Relaxed crystal structures

ZnSc2O4 (Fd-3m), relaxed in r2SCAN:
{"group": "Fd-3m", "origin": 2, "cell": {"a": 8.727}, "sites": [["Zn", "8a", 0.125, 0.125, 0.125], ["Sc", "16d", 0.5, 0.5, 0.5], ["O", "32e", 0.2587, 0.2587, 0.2587]]}

ScPO4 (I41/amd), relaxed in r2SCAN:
{"group": "I4_1/amd", "origin": 2, "cell": {"a": 6.591, "c": 5.793}, "sites": [["Sc", "4a", 0, 0.75, 0.125], ["P", "4b", 0, 0.25, 0.375], ["O", "16h", 0, 0.0698, 0.2065]]}

ScAsO3 (R3m), relaxed in r2SCAN:
{"group": "R3m", "cell": {"a": 5.748, "c": 7.619}, "sites": [["Sc", "3a", 0, 0, 0], ["As", "3a", 0, 0, 0.3626], ["O", "9b", 0.1857, 0.8143, 0.8915]]}

ScAsO3 (R3c), relaxed in r2SCAN:
{"group": "R3c", "cell": {"a": 5.246, "c": 15.71}, "sites": [["Sc", "6a", 0, 0, 0], ["As", "6a", 0, 0, 0.2857], ["O", "18b", 0.3125, -0.0135, 0.2386]]}

Sc2TiO5 (Cmc21), relaxed in r2SCAN:
{"group": "Cmc2_1", "cell": {"a": 3.844, "b": 10.14, "c": 10.243}, "sites": [["Sc", "4a", 0, 0.1372, 0], ["Sc", "4a", 0, 0.1943, 0.3129], ["Ti", "4a", 0, 0.1331, 0.6226], ["O", "4a", 0, 0.037, 0.1824], ["O", "4a", 0, 0.054, 0.4551], ["O", "4a", 0, 0.2289, 0.805], ["O", "4a", 0, 0.3008, 0.4958], ["O", "4a", 0, 0.3148, 0.1332]]}

Sc2TiO5 (Cmcm), relaxed in r2SCAN:
{"group": "Cmcm", "cell": {"a": 3.872, "b": 10.256, "c": 10.063}, "sites": [["Ti", "4c", 0, 0.1778, 0.25], ["Sc", "8f", 0, 0.142, 0.5649], ["O", "4c", 0, 0.7366, 0.25], ["O", "8f", 0, 0.0488, 0.1205], ["O", "8f", 0, 0.2993, 0.0838]]}

ScNbO4 (P2/c), relaxed in r2SCAN:
{"group": "P2/c", "cell": {"a": 4.821, "b": 5.689, "c": 5.093, "beta": 91.08}, "sites": [["Sc", "2e", 0, 0.1824, 0.25], ["Nb", "2f", 0.5, 0.6838, 0.25], ["O", "4g", 0.236, 0.1144, 0.5928], ["O", "4g", 0.2815, 0.3937, 0.0621]]}

BiScO4 (P2/c), relaxed in r2SCAN:
{"group": "P2/c", "cell": {"a": 4.903, "b": 5.804, "c": 5.324, "beta": 91.31}, "sites": [["Bi", "2e", 0, 0.1751, 0.25], ["Sc", "2f", 0.5, 0.6643, 0.25], ["O", "4g", 0.2291, 0.1057, 0.9253], ["O", "4g", 0.2723, 0.3964, 0.4205]]}
